Relaxed structures: P63/mmc V2AlC(0001) on Fm-3m Cu(110)

5 cells of V2AlC(0001) on 4 of Cu(110), with [1-100] along [1-10]; the film is strained by +1.2% and −0.8% in the plane and −0.1% along its normal. The learned potential PET-MAD placed the film on the substrate, for up to three pairs of terminations. DFT then relaxed up to 6 Å on each side of the interface, with the rest of the substrate held and the rest of the film rigid, and the same atoms of each slab alone.

The interface (10 Al, 10 C, 40 Cu and 20 V atoms), relaxed in r2SCAN+rVV10:
80
Lattice="-5.0479 0 0 -2.5239 -7.1388 0 0 0 38.4" pbc="T T F"
Cu -6.306 -5.356 7.195
Cu -3.782 -5.356 7.195
Cu -3.782 -1.787 7.195
Cu -1.258 -1.787 7.195
Cu -5.044 -3.571 8.33
Cu -2.52 -3.571 8.33
Cu -5.044 -0.002 8.33
Cu -2.52 -0.002 8.33
Cu -6.305 -5.354 9.628
Cu -3.781 -5.354 9.628
Cu -3.781 -1.784 9.628
Cu -1.257 -1.784 9.628
Cu -5.046 -3.57 10.863
Cu -2.523 -3.57 10.863
Cu -5.046 0 10.863
Cu -2.523 0 10.863
Cu -6.31 -5.354 12.101
Cu -3.786 -5.354 12.101
Cu -3.786 -1.785 12.101
Cu -1.262 -1.785 12.101
Cu -5.047 -7.136 13.371
Cu -5.048 -3.572 13.372
Cu -2.526 -3.571 13.373
Cu 0 0 13.373
Cu -6.311 -5.353 14.63
Cu -3.783 -1.79 14.641
Cu -1.262 -1.78 14.641
Cu -3.783 -5.355 14.659
Cu -5.057 -7.136 15.872
Cu -5.053 -3.572 15.87
Cu -2.519 -3.573 15.88
Cu -5.042 -0.001 15.879
Cu -6.304 -5.354 17.179
Cu -3.792 -5.355 17.232
Cu -3.786 -1.819 17.192
Cu -1.264 -1.752 17.191
Cu -7.544 -7.126 18.339
Cu -2.499 -3.581 18.337
Cu -5.075 -3.549 18.326
Cu -2.549 -0.026 18.325
V -6.321 -5.341 20.209
V -1.301 -2.467 20.288
V -3.815 -1.08 20.293
V -3.823 -6.757 20.373
V -3.817 -3.931 20.375
C -5.515 -6.772 21.4
C -2.947 -5.343 21.4
C -5.513 -3.91 21.398
C -2.969 -2.493 21.405
C -0.444 -1.054 21.401
V -7.161 -6.762 22.518
V -4.665 -5.341 22.536
V -2.112 -3.917 22.52
V -4.654 -2.478 22.529
V -2.128 -1.064 22.531
Al -3.79 -6.77 24.684
Al -6.314 -5.343 24.684
Al -3.79 -3.915 24.684
Al -1.266 -2.487 24.684
Al -3.79 -1.059 24.684
V -7.164 -6.768 26.83
V -4.64 -5.341 26.83
V -2.116 -3.913 26.83
V -4.64 -2.485 26.83
V -2.116 -1.057 26.83
C -5.483 -6.768 27.961
C -2.959 -5.34 27.961
C -5.483 -3.912 27.961
C -2.959 -2.485 27.961
C -0.435 -1.057 27.961
V -3.802 -6.769 29.081
V -6.326 -5.341 29.081
V -3.803 -3.913 29.081
V -1.278 -2.486 29.081
V -3.802 -1.058 29.081
Al -7.169 -6.767 31.285
Al -4.645 -5.339 31.285
Al -2.121 -3.912 31.285
Al -4.645 -2.484 31.285
Al -2.121 -1.056 31.285

The strained slab of P63/mmc V2AlC(0001) alone (10 Al, 10 C and 20 V atoms), relaxed in r2SCAN+rVV10:
40
Lattice="-5.0479 0 0 -2.5239 -7.1388 0 0 0 24" pbc="T T F"
V -3.826 -6.772 6.518
V -6.35 -5.344 6.518
V -3.826 -3.916 6.518
V -1.302 -2.489 6.518
V -3.826 -1.061 6.518
C -5.502 -6.771 7.557
C -2.978 -5.343 7.557
C -5.502 -3.916 7.557
C -2.978 -2.488 7.557
C -0.454 -1.06 7.557
V -7.184 -6.769 8.706
V -4.66 -5.341 8.706
V -2.136 -3.913 8.706
V -4.66 -2.486 8.706
V -2.136 -1.058 8.706
Al -3.801 -6.773 10.872
Al -6.325 -5.345 10.872
Al -3.801 -3.917 10.872
Al -1.277 -2.49 10.872
Al -3.801 -1.062 10.872
V -7.175 -6.771 13.018
V -4.651 -5.343 13.018
V -2.127 -3.915 13.018
V -4.651 -2.487 13.018
V -2.127 -1.06 13.018
C -5.494 -6.77 14.149
C -2.97 -5.342 14.149
C -5.494 -3.915 14.149
C -2.97 -2.487 14.149
C -0.447 -1.059 14.149
V -3.814 -6.771 15.269
V -6.338 -5.343 15.269
V -3.814 -3.916 15.269
V -1.29 -2.488 15.269
V -3.814 -1.06 15.269
Al -7.18 -6.77 17.473
Al -4.656 -5.342 17.473
Al -2.132 -3.914 17.473
Al -4.656 -2.486 17.473
Al -2.132 -1.059 17.473

The interface (10 Al, 10 C, 40 Cu and 20 V atoms), relaxed in r2SCAN+rVV10:
80
Lattice="-5.0479 0 0 -2.5239 -7.1388 0 0 0 38.4" pbc="T T F"
Cu -6.306 -5.356 7.281
Cu -3.782 -5.356 7.281
Cu -3.782 -1.787 7.281
Cu -1.258 -1.787 7.281
Cu -5.044 -3.571 8.416
Cu -2.52 -3.571 8.416
Cu -5.044 -0.002 8.416
Cu -2.52 -0.002 8.416
Cu -6.305 -5.354 9.713
Cu -3.781 -5.354 9.713
Cu -3.781 -1.784 9.713
Cu -1.257 -1.784 9.713
Cu -5.046 -3.57 10.948
Cu -2.523 -3.57 10.948
Cu -5.046 0 10.948
Cu -2.523 0 10.948
Cu -6.31 -5.354 12.187
Cu -3.786 -5.354 12.187
Cu -3.786 -1.785 12.187
Cu -1.262 -1.785 12.187
Cu -2.517 -0.001 13.448
Cu -7.569 -7.137 13.455
Cu -5.04 -3.57 13.453
Cu -2.52 -3.565 13.455
Cu -6.302 -5.352 14.72
Cu -3.77 -5.353 14.722
Cu -3.779 -1.776 14.72
Cu -1.245 -1.792 14.724
Cu -2.505 0 15.931
Cu -7.56 -7.137 15.973
Cu -5.03 -3.576 15.954
Cu -2.513 -3.556 15.962
Cu -6.28 -5.342 17.235
Cu -3.766 -5.349 17.266
Cu -3.758 -1.793 17.252
Cu -1.241 -1.779 17.264
Cu -5.016 -3.511 18.439
Cu -2.531 -0.003 18.38
Cu -7.522 -7.119 18.469
Cu -2.473 -3.63 18.462
Al -6.307 -5.534 20.107
Al -3.785 -1.396 20.176
Al -3.877 -7.012 20.433
Al -3.832 -4.213 20.405
Al -1.281 -2.676 20.355
V -7.217 -7.017 22.438
V -4.723 -5.587 22.446
V -2.195 -1.322 22.446
V -2.17 -4.176 22.454
V -4.701 -2.723 22.459
C -5.551 -7.024 23.563
C -3.03 -5.6 23.554
C -5.548 -4.16 23.571
C -3.024 -2.748 23.568
C -0.506 -1.303 23.557
V -3.872 -7.025 24.676
V -6.397 -5.598 24.685
V -3.869 -4.175 24.682
V -1.347 -2.737 24.685
V -3.872 -1.314 24.684
Al -7.251 -7.024 26.834
Al -4.728 -5.596 26.834
Al -2.204 -4.169 26.834
Al -4.728 -2.741 26.834
Al -2.204 -1.313 26.834
V -3.876 -7.023 28.984
V -6.399 -5.595 28.984
V -3.876 -4.168 28.984
V -1.352 -2.74 28.984
V -3.876 -1.312 28.984
C -5.558 -7.024 30.115
C -3.034 -5.596 30.115
C -5.558 -4.169 30.115
C -3.034 -2.741 30.115
C -0.51 -1.313 30.115
V -7.237 -7.026 31.177
V -4.713 -5.598 31.177
V -2.189 -4.17 31.177
V -4.713 -2.742 31.177
V -2.189 -1.314 31.177

The strained slab of P63/mmc V2AlC(0001) alone (10 Al, 10 C and 20 V atoms), relaxed in r2SCAN+rVV10:
40
Lattice="-5.0479 0 0 -2.5239 -7.1388 0 0 0 24" pbc="T T F"
Al -3.827 -7.017 6.601
Al -6.351 -5.589 6.601
Al -3.827 -4.161 6.601
Al -1.303 -2.734 6.601
Al -3.827 -1.306 6.601
V -7.208 -7.016 8.744
V -4.685 -5.588 8.744
V -2.161 -4.161 8.744
V -4.685 -2.733 8.744
V -2.161 -1.305 8.744
C -5.527 -7.017 9.863
C -3.003 -5.59 9.863
C -5.526 -4.162 9.863
C -3.003 -2.734 9.863
C -0.479 -1.306 9.863
V -3.847 -7.019 10.98
V -6.371 -5.591 10.98
V -3.847 -4.164 10.98
V -1.323 -2.736 10.98
V -3.847 -1.308 10.98
Al -7.228 -7.018 13.127
Al -4.704 -5.59 13.127
Al -2.18 -4.163 13.127
Al -4.704 -2.735 13.127
Al -2.18 -1.307 13.127
V -3.852 -7.017 15.277
V -6.376 -5.59 15.277
V -3.852 -4.162 15.277
V -1.328 -2.734 15.277
V -3.852 -1.306 15.277
C -5.534 -7.018 16.409
C -3.01 -5.59 16.409
C -5.534 -4.163 16.409
C -3.01 -2.735 16.409
C -0.486 -1.307 16.409
V -7.214 -7.02 17.471
V -4.69 -5.592 17.471
V -2.166 -4.164 17.471
V -4.69 -2.736 17.471
V -2.166 -1.309 17.471
